Relaxed structures from a DFT study of N on Se's site in free-standing monolayer WSe2 (2H) under 2% biaxial tension

They can include metastable forms and reference structures, such as a clean host or a free molecule. Learned potentials proposed many of the starting structures, and made any amorphous part.

A slab (NSe71W36, charge +2, net moment 3 μB), relaxed in r2SCAN+rVV10:
108
Lattice="20.191 0 0 -10.0955 17.4859 0 0 0 19" pbc="T T F"
Se 0 1.943 7.69
Se 3.362 1.95 7.976
Se 6.735 1.94 8.004
Se 10.096 1.945 8.021
Se 13.457 1.94 8.005
Se 16.829 1.949 7.977
Se -1.686 4.851 7.977
Se 1.687 4.851 7.977
Se 5.049 4.858 8.003
Se 8.414 4.858 8.019
Se 11.779 4.858 8.019
Se 15.143 4.858 8.004
Se -3.365 7.776 8.006
Se 0 7.778 7.991
Se 3.366 7.777 8.004
Se 6.732 7.771 8.019
Se 10.096 7.771 8.027
Se 13.46 7.771 8.019
Se -5.049 10.684 8.022
Se -1.683 10.687 8.013
Se 1.684 10.687 8.013
Se 5.05 10.684 8.022
Se 8.414 10.685 8.019
Se 11.778 10.685 8.019
Se -6.725 13.597 8.005
Se -3.364 13.599 8.013
Se 0.001 13.6 8.016
Se 3.365 13.598 8.013
Se 6.726 13.597 8.005
Se 10.096 13.599 8.003
Se -8.421 16.514 7.977
Se -5.042 16.511 7.99
Se -1.681 16.514 8.013
Se 1.681 16.514 8.013
Se 5.042 16.511 7.991
Se 8.42 16.513 7.977
W 3.357 0.004 9.616
W 6.722 0 9.65
W 16.834 0.005 9.617
W -0.001 0.167 9.553
W -1.538 2.831 9.554
W 1.537 2.83 9.553
W 5.043 2.908 9.636
W 15.15 2.909 9.637
W -3.357 5.826 9.637
W 0 5.819 9.617
W 3.359 5.827 9.636
W -8.41 14.578 9.636
W 8.411 14.578 9.637
W 13.47 -0.001 9.651
W 8.405 2.915 9.661
W 11.787 2.916 9.662
W 6.724 5.824 9.66
W 10.096 5.823 9.667
W 13.469 5.824 9.661
W -5.045 8.735 9.662
W -1.677 8.735 9.651
W 1.678 8.735 9.651
W 5.045 8.734 9.662
W 8.409 8.745 9.667
W 11.783 8.745 9.668
W -6.735 11.663 9.662
W -3.362 11.658 9.661
W 0 11.654 9.659
W 3.364 11.658 9.661
W 6.737 11.664 9.662
W 10.096 11.666 9.661
W -5.052 14.579 9.65
W -1.685 14.573 9.659
W 1.686 14.573 9.659
W 5.052 14.579 9.651
W 0 17.483 9.661
N -0.001 1.943 10.486
Se 3.278 1.951 11.237
Se 16.914 1.951 11.239
Se -1.645 4.777 11.239
Se 1.647 4.777 11.238
Se -8.464 16.586 11.238
Se 8.464 16.586 11.238
Se 6.71 1.938 11.298
Se 10.096 1.943 11.303
Se 13.482 1.938 11.298
Se 5.026 4.844 11.288
Se 15.166 4.844 11.29
Se 8.406 4.854 11.309
Se 11.786 4.854 11.31
Se 0.001 7.745 11.287
Se -3.351 7.755 11.298
Se 3.352 7.756 11.298
Se 6.725 7.766 11.31
Se 10.096 7.771 11.31
Se 13.467 7.766 11.31
Se -5.047 10.686 11.303
Se -1.681 10.678 11.302
Se 1.682 10.678 11.302
Se 5.049 10.685 11.304
Se 8.415 10.693 11.31
Se 11.777 10.693 11.31
Se -6.736 13.62 11.298
Se -3.371 13.605 11.302
Se 0 13.6 11.303
Se 3.372 13.605 11.302
Se 6.737 13.62 11.299
Se 10.096 13.626 11.289
Se -5.071 16.528 11.286
Se -1.69 16.517 11.302
Se 1.69 16.517 11.302
Se 5.071 16.527 11.287

A slab (NSe71W36, charge +2, net moment 1 μB), relaxed in r2SCAN+rVV10:
108
Lattice="20.191 0 0 -10.0955 17.4859 0 0 0 19" pbc="T T F"
Se 0.001 1.943 7.689
Se 3.368 1.94 7.982
Se 6.735 1.94 8.011
Se 10.098 1.945 8.02
Se 13.454 1.935 8.012
Se 16.823 1.943 7.984
Se -1.682 4.854 7.983
Se 1.682 4.86 7.982
Se 5.051 4.858 8.01
Se 8.414 4.854 8.021
Se 11.776 4.859 8.022
Se 15.147 4.858 8.009
Se -3.367 7.78 8.013
Se 0.003 7.79 7.994
Se 3.366 7.776 8.011
Se 6.729 7.773 8.021
Se 10.099 7.772 8.027
Se 13.46 7.768 8.021
Se -5.046 10.686 8.021
Se -1.683 10.688 8.014
Se 1.681 10.692 8.015
Se 5.052 10.686 8.02
Se 8.414 10.682 8.022
Se 11.775 10.686 8.021
Se -6.723 13.593 8.013
Se -3.363 13.598 8.014
Se 0.003 13.601 8.016
Se 3.361 13.593 8.015
Se 6.72 13.597 8.012
Se 10.099 13.602 8.009
Se -8.414 16.515 7.983
Se -5.03 16.507 7.994
Se -1.677 16.508 8.015
Se 1.675 16.513 8.015
Se 5.035 16.506 7.99
Se 8.413 16.51 7.984
W -0.002 0.154 9.558
W -1.549 2.834 9.559
W 1.556 2.841 9.556
W 5.035 2.906 9.638
W 15.15 2.906 9.639
W -3.347 5.823 9.639
W -0.003 5.832 9.62
W 3.352 5.82 9.638
W -8.407 14.589 9.639
W 8.41 14.58 9.639
W -6.728 17.481 9.62
W 6.728 17.484 9.619
W 6.731 -0.001 9.652
W 10.092 0.002 9.662
W 8.41 2.909 9.663
W 11.784 2.915 9.663
W 6.727 5.826 9.661
W 10.092 5.827 9.669
W 13.471 5.82 9.662
W -1.677 8.739 9.653
W 1.682 8.743 9.653
W 5.042 8.742 9.663
W 8.411 8.74 9.669
W 11.784 8.746 9.669
W 15.141 8.741 9.663
W -3.36 11.659 9.662
W -0.004 11.659 9.66
W 3.366 11.653 9.662
W 6.734 11.661 9.663
W 10.094 11.669 9.662
W 13.459 11.655 9.663
W -5.047 14.577 9.653
W -1.682 14.566 9.66
W 1.685 14.573 9.66
W 5.043 14.58 9.652
W 3.371 17.476 9.652
N 0.005 1.945 10.433
Se 3.288 1.941 11.236
Se 16.901 1.944 11.235
Se -1.642 4.786 11.238
Se 1.643 4.791 11.235
Se -8.453 16.584 11.238
Se 8.452 16.577 11.235
Se 6.712 1.938 11.295
Se 10.098 1.943 11.308
Se 13.477 1.933 11.295
Se 5.029 4.845 11.287
Se 15.169 4.844 11.289
Se 8.407 4.85 11.309
Se 11.782 4.855 11.309
Se -3.354 7.761 11.295
Se 0.004 7.759 11.29
Se 3.353 7.757 11.295
Se 6.722 7.768 11.309
Se 10.099 7.772 11.311
Se 13.467 7.763 11.31
Se -5.044 10.687 11.307
Se -1.681 10.679 11.304
Se 1.679 10.684 11.303
Se 5.05 10.687 11.308
Se 8.414 10.689 11.309
Se 11.775 10.694 11.31
Se -6.733 13.614 11.295
Se -3.369 13.604 11.304
Se 0.003 13.601 11.305
Se 3.368 13.599 11.303
Se 6.731 13.618 11.295
Se 10.098 13.628 11.289
Se -5.056 16.523 11.289
Se -1.686 16.511 11.303
Se 1.684 16.516 11.303
Se 5.062 16.522 11.292

A slab (NSe71W36, charge +1), relaxed in r2SCAN+rVV10:
108
Lattice="20.191 0 0 -10.0955 17.4859 0 0 0 19" pbc="T T F"
Se 0.001 1.942 7.691
Se 3.368 1.942 7.985
Se 6.738 1.938 8.013
Se 10.096 1.943 8.02
Se 13.454 1.938 8.013
Se 16.825 1.942 7.985
Se -1.682 4.858 7.985
Se 1.684 4.858 7.985
Se 5.048 4.856 8.01
Se 8.414 4.857 8.022
Se 11.778 4.857 8.022
Se 15.143 4.857 8.01
Se -3.365 7.779 8.014
Se 0 7.79 7.994
Se 3.366 7.779 8.013
Se 6.732 7.771 8.022
Se 10.096 7.771 8.026
Se 13.46 7.771 8.022
Se -5.048 10.684 8.02
Se -1.683 10.691 8.015
Se 1.684 10.691 8.015
Se 5.049 10.685 8.02
Se 8.414 10.684 8.023
Se 11.778 10.684 8.022
Se -6.723 13.595 8.014
Se -3.36 13.596 8.015
Se 0.001 13.599 8.016
Se 3.361 13.596 8.015
Se 6.724 13.595 8.014
Se 10.096 13.599 8.01
Se -8.412 16.513 7.985
Se -5.031 16.504 7.994
Se -1.677 16.511 8.015
Se 1.678 16.511 8.015
Se 5.032 16.504 7.994
Se 8.413 16.513 7.985
W 0 0.15 9.558
W -1.552 2.838 9.558
W 1.553 2.838 9.558
W 5.037 2.905 9.638
W 15.156 2.906 9.638
W -3.352 5.822 9.638
W 0 5.832 9.619
W 3.353 5.823 9.638
W -8.411 14.585 9.639
W 8.412 14.585 9.638
W -6.726 17.483 9.619
W 6.727 17.483 9.62
W 10.096 0 9.661
W 8.412 2.912 9.662
W 11.78 2.912 9.662
W 6.723 5.823 9.661
W 10.096 5.826 9.667
W 13.469 5.824 9.661
W -5.045 8.741 9.662
W -1.677 8.742 9.652
W 1.678 8.742 9.652
W 5.046 8.741 9.662
W 8.412 8.743 9.667
W 11.78 8.743 9.667
W -6.73 11.658 9.662
W -3.366 11.656 9.661
W 0 11.658 9.659
W 3.367 11.656 9.661
W 6.731 11.659 9.662
W 10.096 11.666 9.661
W -5.045 14.576 9.652
W -1.681 14.57 9.659
W 1.682 14.57 9.659
W 5.046 14.576 9.652
W -3.368 17.481 9.652
W 3.369 17.481 9.652
N 0 1.943 10.43
Se 3.289 1.942 11.234
Se 16.903 1.942 11.235
Se -1.643 4.79 11.235
Se 1.644 4.791 11.234
Se -8.451 16.581 11.235
Se 8.451 16.581 11.235
Se 6.716 1.937 11.292
Se 10.096 1.941 11.305
Se 13.477 1.937 11.292
Se 5.027 4.844 11.286
Se 15.165 4.844 11.286
Se 8.407 4.854 11.306
Se 11.784 4.853 11.306
Se -3.352 7.76 11.292
Se 0 7.759 11.288
Se 3.353 7.76 11.292
Se 6.725 7.767 11.306
Se 10.096 7.771 11.309
Se 13.467 7.767 11.306
Se -5.047 10.685 11.305
Se -1.681 10.683 11.3
Se 1.682 10.683 11.3
Se 5.048 10.686 11.306
Se 8.414 10.692 11.306
Se 11.778 10.692 11.306
Se -6.733 13.616 11.292
Se -3.366 13.602 11.3
Se 0.001 13.599 11.304
Se 3.367 13.602 11.3
Se 6.734 13.616 11.292
Se 10.096 13.624 11.287
Se -5.058 16.52 11.288
Se -1.685 16.514 11.3
Se 1.686 16.514 11.3
Se 5.059 16.52 11.288

A slab (NSe71W36, net moment 1 μB), relaxed in r2SCAN+rVV10:
108
Lattice="20.191 0 0 -10.0955 17.4859 0 0 0 19" pbc="T T F"
Se 0.001 1.942 7.696
Se 3.361 1.948 7.975
Se 6.731 1.941 8.007
Se 10.096 1.944 8.016
Se 13.461 1.941 8.007
Se 16.832 1.948 7.976
Se -1.684 4.849 7.976
Se 1.685 4.849 7.975
Se 5.05 4.857 8.002
Se 8.414 4.856 8.018
Se 11.779 4.856 8.018
Se 15.142 4.857 8.002
Se -3.364 7.771 8.008
Se 0 7.778 7.99
Se 3.365 7.771 8.007
Se 6.731 7.771 8.018
Se 10.096 7.771 8.021
Se 13.462 7.771 8.018
Se -5.049 10.684 8.016
Se -1.683 10.686 8.012
Se 1.684 10.687 8.012
Se 5.05 10.684 8.016
Se 8.413 10.685 8.018
Se 11.779 10.685 8.018
Se -6.729 13.6 8.008
Se -3.364 13.598 8.012
Se 0 13.599 8.012
Se 3.365 13.598 8.012
Se 6.73 13.6 8.007
Se 10.096 13.598 8.002
Se -8.42 16.516 7.976
Se -5.041 16.51 7.99
Se -1.681 16.514 8.012
Se 1.681 16.514 8.012
Se 5.042 16.51 7.99
Se 8.421 16.516 7.976
W 3.358 0.004 9.613
W 6.722 -0.002 9.647
W 13.47 -0.002 9.646
W 16.833 0.003 9.613
W 0 0.156 9.553
W -1.547 2.835 9.553
W 1.548 2.836 9.552
W 5.033 2.913 9.634
W 15.16 2.913 9.634
W -3.356 5.815 9.634
W 0.001 5.82 9.613
W 3.357 5.815 9.634
W -1.677 8.735 9.647
W 1.678 8.735 9.647
W -8.419 14.585 9.634
W -5.051 14.579 9.647
W 5.052 14.579 9.646
W 8.421 14.585 9.634
W 10.096 0.001 9.655
W 8.408 2.911 9.657
W 11.784 2.911 9.657
W 6.724 5.824 9.655
W 10.096 5.827 9.662
W 13.468 5.824 9.655
W -5.042 8.739 9.657
W 5.044 8.739 9.657
W 8.412 8.743 9.662
W 11.78 8.743 9.662
W -6.73 11.662 9.657
W -3.366 11.656 9.656
W 0.001 11.656 9.654
W 3.367 11.656 9.655
W 6.731 11.662 9.657
W 10.096 11.665 9.655
W -1.682 14.571 9.654
W 1.684 14.571 9.654
N 0 1.942 10.471
Se 3.278 1.947 11.235
Se 16.914 1.947 11.236
Se -1.642 4.778 11.236
Se 1.644 4.778 11.235
Se -8.461 16.587 11.235
Se 8.461 16.587 11.235
Se 6.707 1.94 11.288
Se 10.096 1.942 11.299
Se 13.485 1.94 11.288
Se 5.027 4.844 11.284
Se 15.165 4.844 11.285
Se 8.407 4.853 11.3
Se 11.785 4.853 11.3
Se 0.001 7.745 11.281
Se -3.351 7.751 11.288
Se 3.352 7.752 11.288
Se 6.725 7.767 11.3
Se 10.096 7.771 11.304
Se 13.468 7.767 11.3
Se -5.047 10.685 11.299
Se -1.681 10.678 11.293
Se 1.682 10.678 11.293
Se 5.048 10.685 11.298
Se 8.414 10.693 11.3
Se 11.778 10.693 11.3
Se -6.74 13.621 11.288
Se -3.37 13.604 11.293
Se 0.001 13.599 11.296
Se 3.371 13.604 11.293
Se 6.741 13.621 11.288
Se 10.096 13.624 11.284
Se -5.069 16.527 11.281
Se -1.689 16.516 11.293
Se 1.69 16.516 11.293
Se 5.07 16.526 11.28

A slab (NSe71W36, charge +1), relaxed in HSE06:
108
Lattice="20.1177 0 0 -10.0589 17.4225 0 0 0 19" pbc="T T F"
Se 0 1.936 7.698
Se 3.357 1.933 7.986
Se 6.714 1.931 8.012
Se 10.059 1.937 8.018
Se 13.405 1.932 8.012
Se 16.761 1.933 7.985
Se -1.675 4.844 7.986
Se 1.676 4.844 7.986
Se 5.029 4.839 8.008
Se 8.383 4.84 8.021
Se 11.735 4.84 8.021
Se 15.089 4.839 8.008
Se 6.707 7.743 8.021
Se 10.059 7.743 8.024
Se 13.411 7.743 8.021
Se -3.353 7.752 8.012
Se 0 7.766 7.993
Se 3.353 7.752 8.012
Se -5.031 10.646 8.019
Se 5.031 10.646 8.018
Se 8.383 10.646 8.021
Se 11.735 10.646 8.021
Se -1.677 10.654 8.014
Se 1.677 10.654 8.014
Se -6.698 13.546 8.012
Se -3.347 13.547 8.014
Se 3.348 13.547 8.014
Se 6.698 13.546 8.012
Se 0 13.551 8.014
Se 10.059 13.551 8.008
Se -5.01 16.443 7.993
Se 5.01 16.443 7.993
Se -8.378 16.453 7.986
Se -1.67 16.452 8.014
Se 1.67 16.452 8.014
Se 8.378 16.453 7.986
W 0 0.147 9.557
W -1.55 2.83 9.556
W 1.549 2.83 9.557
W 5.019 2.895 9.635
W 15.1 2.896 9.635
W -3.34 5.801 9.635
W 0 5.817 9.617
W 3.341 5.803 9.635
W -1.671 8.712 9.648
W 1.672 8.712 9.648
W -8.38 14.532 9.635
W -5.026 14.522 9.648
W 5.026 14.522 9.647
W 8.381 14.532 9.635
W -6.697 17.417 9.617
W -3.354 17.417 9.648
W 3.355 17.418 9.647
W 6.697 17.418 9.617
W 10.059 0.001 9.656
W 8.381 2.902 9.657
W 11.737 2.902 9.657
W 6.698 5.802 9.656
W 10.059 5.807 9.662
W 13.42 5.803 9.656
W -5.027 8.71 9.658
W 5.028 8.71 9.657
W 8.382 8.712 9.662
W 11.736 8.712 9.662
W -6.705 11.617 9.658
W -3.354 11.614 9.657
W 0 11.617 9.655
W 3.354 11.614 9.656
W 6.706 11.617 9.657
W 10.059 11.625 9.656
W -1.675 14.518 9.655
W 1.675 14.518 9.655
N 0 1.936 10.415
Se 3.283 1.932 11.228
Se 16.836 1.932 11.228
Se -1.638 4.78 11.228
Se 1.638 4.781 11.227
Se -8.414 16.517 11.228
Se 8.414 16.517 11.227
Se 6.692 1.93 11.285
Se 10.059 1.935 11.298
Se 13.427 1.93 11.285
Se 5.008 4.827 11.28
Se 8.377 4.837 11.298
Se 11.741 4.837 11.298
Se 15.11 4.827 11.28
Se -3.341 7.733 11.285
Se 0 7.736 11.282
Se 3.341 7.734 11.285
Se 6.701 7.739 11.298
Se 10.059 7.743 11.302
Se 13.417 7.739 11.298
Se -5.029 10.647 11.298
Se -1.675 10.645 11.293
Se 1.676 10.645 11.293
Se 5.029 10.647 11.298
Se 8.383 10.653 11.298
Se 11.735 10.653 11.298
Se -6.708 13.566 11.285
Se -3.353 13.552 11.293
Se 0 13.551 11.296
Se 3.354 13.553 11.293
Se 6.708 13.566 11.285
Se 10.059 13.576 11.28
Se -5.035 16.458 11.282
Se -1.678 16.454 11.293
Se 1.679 16.454 11.293
Se 5.036 16.458 11.282

A slab (NSe71W36, net moment 1 μB), relaxed in HSE06:
108
Lattice="20.1177 0 0 -10.0589 17.4225 0 0 0 19" pbc="T T F"
Se 0 1.936 7.703
Se 3.349 1.94 7.973
Se 6.706 1.935 8.006
Se 10.059 1.938 8.015
Se 13.412 1.935 8.006
Se 16.769 1.939 7.973
Se -1.677 4.834 7.973
Se 1.678 4.834 7.973
Se 5.031 4.84 7.999
Se 8.383 4.839 8.018
Se 11.735 4.839 8.018
Se 15.087 4.841 7.999
Se -3.353 7.744 8.006
Se 3.353 7.744 8.006
Se 6.706 7.744 8.018
Se 10.059 7.743 8.021
Se 13.412 7.744 8.018
Se 0 7.753 7.988
Se -5.031 10.646 8.016
Se -1.677 10.649 8.011
Se 1.678 10.649 8.011
Se 5.031 10.646 8.015
Se 8.382 10.647 8.018
Se 11.736 10.647 8.018
Se -3.352 13.549 8.011
Se 3.352 13.549 8.011
Se 10.059 13.549 7.999
Se -6.705 13.551 8.006
Se 0 13.551 8.012
Se 6.706 13.551 8.006
Se -5.021 16.449 7.988
Se 5.021 16.449 7.988
Se -8.388 16.456 7.973
Se -1.674 16.454 8.011
Se 1.674 16.454 8.011
Se 8.388 16.456 7.973
W 0 0.151 9.547
W -1.546 2.828 9.546
W 1.546 2.828 9.547
W 3.349 0.002 9.608
W 6.698 -0.001 9.642
W 13.42 -0.001 9.642
W 16.769 0.003 9.607
W 5.014 2.904 9.628
W 15.105 2.904 9.628
W -3.345 5.793 9.628
W 0 5.802 9.607
W 3.345 5.794 9.628
W -1.671 8.704 9.642
W 1.672 8.704 9.642
W -8.39 14.533 9.628
W -5.033 14.526 9.642
W 5.033 14.526 9.642
W 8.391 14.533 9.628
W 10.059 0.002 9.652
W 8.378 2.901 9.653
W 11.74 2.901 9.653
W 6.699 5.803 9.651
W 10.059 5.806 9.658
W 13.419 5.803 9.651
W -5.025 8.708 9.653
W 5.025 8.708 9.653
W 8.382 8.712 9.658
W 11.736 8.712 9.658
W -6.706 11.62 9.653
W -3.354 11.614 9.652
W 0 11.615 9.65
W 3.355 11.614 9.652
W 6.707 11.62 9.653
W 10.059 11.623 9.651
W -1.677 14.519 9.65
W 1.677 14.519 9.65
N 0 1.936 10.457
Se 3.269 1.939 11.226
Se 16.85 1.939 11.226
Se -1.637 4.764 11.226
Se 1.637 4.765 11.226
Se -8.428 16.526 11.226
Se 8.428 16.526 11.226
Se 6.682 1.934 11.279
Se 10.059 1.936 11.291
Se 13.436 1.934 11.279
Se 5.008 4.827 11.277
Se 8.376 4.836 11.292
Se 11.742 4.836 11.292
Se 15.11 4.827 11.277
Se -3.339 7.723 11.279
Se 0 7.719 11.272
Se 3.34 7.723 11.279
Se 6.7 7.739 11.292
Se 10.059 7.743 11.297
Se 13.419 7.739 11.292
Se -5.029 10.647 11.291
Se -1.675 10.64 11.285
Se 1.676 10.64 11.285
Se 5.029 10.647 11.291
Se 8.383 10.655 11.292
Se 11.735 10.655 11.292
Se -6.716 13.572 11.279
Se -3.359 13.555 11.285
Se 0 13.551 11.289
Se 3.359 13.555 11.285
Se 6.717 13.572 11.279
Se 10.059 13.575 11.277
Se -5.05 16.466 11.272
Se -1.683 16.457 11.285
Se 1.683 16.457 11.285
Se 5.05 16.466 11.272

A slab (NSe71W36, charge -1), relaxed in r2SCAN+rVV10:
108
Lattice="20.191 0 0 -10.0955 17.4859 0 0 0 19" pbc="T T F"
Se -0.001 1.943 7.688
Se 6.727 1.945 8.008
Se 10.097 1.944 8.024
Se 13.466 1.945 8.012
Se 3.352 1.958 7.97
Se 16.838 1.956 7.971
Se -1.688 4.839 7.972
Se 1.69 4.839 7.971
Se 5.056 4.862 7.999
Se 8.416 4.856 8.026
Se 11.778 4.856 8.027
Se 15.137 4.861 8.002
Se -3.364 7.766 8.011
Se 0.001 7.768 7.994
Se 3.365 7.766 8.01
Se 6.731 7.773 8.026
Se 10.097 7.771 8.031
Se 13.462 7.772 8.027
Se -5.048 10.684 8.024
Se -1.682 10.683 8.021
Se 1.684 10.683 8.021
Se 5.049 10.685 8.024
Se 8.412 10.684 8.026
Se 11.78 10.684 8.026
Se -6.734 13.602 8.009
Se -3.366 13.6 8.02
Se 0.001 13.6 8.022
Se 3.368 13.6 8.021
Se 6.734 13.602 8.01
Se 10.096 13.59 8
Se -8.433 16.518 7.969
Se -5.05 16.516 7.991
Se -1.683 16.516 8.02
Se 1.685 16.515 8.021
Se 5.051 16.515 7.995
Se 8.431 16.517 7.971
W -0.001 0.173 9.546
W -1.533 2.827 9.547
W 1.531 2.827 9.547
W 3.345 0.011 9.607
W 6.715 0.002 9.649
W 16.846 0.011 9.611
W 5.031 2.924 9.632
W 15.161 2.923 9.636
W 0.001 5.805 9.61
W 3.366 5.809 9.634
W 16.827 5.809 9.636
W -5.057 14.584 9.649
W 8.43 14.581 9.634
W 11.762 14.581 9.633
W 10.096 0.001 9.662
W 13.477 0.002 9.652
W 8.406 2.909 9.662
W 11.787 2.909 9.664
W 6.726 5.825 9.66
W 10.096 5.826 9.67
W 13.467 5.825 9.662
W -5.039 8.738 9.664
W -1.676 8.728 9.651
W 1.678 8.728 9.651
W 5.041 8.738 9.663
W 8.412 8.743 9.67
W 11.78 8.743 9.67
W -6.73 11.666 9.662
W -3.366 11.656 9.662
W 0.001 11.655 9.662
W 3.367 11.656 9.663
W 6.731 11.666 9.663
W 10.096 11.663 9.66
W -1.684 14.572 9.661
W 1.685 14.572 9.662
W 5.058 14.583 9.651
N -0.001 1.942 10.516
Se 3.264 1.957 11.234
Se 16.93 1.956 11.239
Se -1.642 4.761 11.238
Se 1.646 4.76 11.237
Se -8.477 16.595 11.235
Se 8.477 16.595 11.237
Se 6.697 1.943 11.29
Se 10.096 1.942 11.304
Se 13.494 1.944 11.293
Se 5.029 4.845 11.288
Se 15.164 4.845 11.291
Se 8.406 4.851 11.305
Se 11.786 4.852 11.306
Se -3.349 7.742 11.293
Se 0.001 7.728 11.28
Se 3.35 7.741 11.292
Se 6.723 7.767 11.305
Se 10.096 7.771 11.312
Se 13.47 7.767 11.306
Se -5.047 10.686 11.303
Se -1.681 10.672 11.297
Se 1.682 10.672 11.298
Se 5.048 10.685 11.304
Se 8.413 10.694 11.305
Se 11.78 10.695 11.305
Se -6.747 13.628 11.291
Se -3.376 13.608 11.296
Se 0 13.6 11.302
Se 3.377 13.607 11.298
Se 6.749 13.628 11.292
Se 10.097 13.623 11.288
Se -5.086 16.536 11.277
Se -1.695 16.52 11.296
Se 1.695 16.52 11.298
Se 5.086 16.535 11.281

A slab (NSe71W36, charge -1), relaxed in HSE06:
108
Lattice="20.1177 0 0 -10.0589 17.4225 0 0 0 19" pbc="T T F"
Se 0 1.936 7.702
Se 6.7 1.938 8.009
Se 10.059 1.937 8.02
Se 13.419 1.938 8.009
Se 16.78 1.949 7.975
Se 3.338 1.95 7.976
Se -1.68 4.82 7.975
Se 1.682 4.819 7.976
Se 5.037 4.844 7.999
Se 8.384 4.838 8.022
Se 11.735 4.838 8.021
Se 15.082 4.844 7.999
Se -3.351 7.736 8.009
Se 0.001 7.739 7.993
Se 3.352 7.737 8.009
Se 6.706 7.745 8.022
Se 10.059 7.743 8.024
Se 13.413 7.745 8.021
Se -5.03 10.647 8.02
Se -1.677 10.645 8.017
Se 1.678 10.645 8.017
Se 5.031 10.647 8.02
Se 8.381 10.647 8.022
Se 11.738 10.647 8.022
Se 10.059 13.543 8
Se -6.711 13.556 8.009
Se -3.355 13.552 8.017
Se 0 13.551 8.017
Se 3.356 13.552 8.017
Se 6.712 13.555 8.009
Se -8.402 16.461 7.976
Se -5.033 16.457 7.994
Se -1.678 16.457 8.017
Se 1.679 16.457 8.017
Se 5.033 16.457 7.993
Se 8.403 16.461 7.976
W 3.336 0.01 9.611
W 6.691 0.002 9.646
W 13.427 0.002 9.645
W 16.783 0.01 9.61
W 0 0.172 9.551
W -1.528 2.818 9.55
W 1.527 2.818 9.551
W 5.013 2.916 9.632
W 15.106 2.915 9.631
W 0 5.787 9.61
W 3.356 5.788 9.632
W 16.764 5.787 9.631
W -1.67 8.697 9.645
W 1.671 8.697 9.645
W -5.038 14.531 9.646
W 5.039 14.531 9.645
W 8.402 14.527 9.632
W 11.717 14.527 9.632
W 10.059 0.002 9.655
W 8.376 2.9 9.655
W 11.743 2.9 9.655
W 6.702 5.805 9.654
W 10.06 5.806 9.661
W 13.417 5.805 9.653
W -5.022 8.707 9.655
W 5.023 8.707 9.655
W 8.382 8.712 9.661
W 11.737 8.712 9.661
W -6.705 11.623 9.656
W -3.354 11.614 9.655
W 0 11.613 9.654
W 3.355 11.614 9.655
W 6.707 11.623 9.656
W 10.059 11.621 9.654
W -1.678 14.52 9.654
W 1.679 14.52 9.654
N 0 1.936 10.515
Se 3.255 1.951 11.234
Se 16.864 1.951 11.233
Se -1.639 4.747 11.233
Se 1.641 4.747 11.233
Se -8.444 16.532 11.234
Se 8.445 16.533 11.234
Se 6.675 1.938 11.283
Se 10.059 1.936 11.292
Se 13.444 1.938 11.282
Se 5.014 4.831 11.282
Se 8.377 4.835 11.294
Se 11.742 4.835 11.293
Se 15.105 4.83 11.282
Se -3.338 7.715 11.282
Se 0 7.704 11.273
Se 3.339 7.716 11.283
Se 6.7 7.74 11.294
Se 10.06 7.743 11.298
Se 13.42 7.74 11.294
Se -5.029 10.647 11.292
Se -1.675 10.635 11.286
Se 1.676 10.635 11.286
Se 5.03 10.647 11.293
Se 8.382 10.655 11.294
Se 11.737 10.655 11.294
Se -6.723 13.577 11.283
Se -3.362 13.558 11.287
Se 0 13.551 11.291
Se 3.363 13.558 11.287
Se 6.723 13.577 11.283
Se 10.059 13.57 11.282
Se -5.063 16.474 11.274
Se -1.687 16.46 11.287
Se 1.688 16.46 11.287
Se 5.064 16.475 11.273
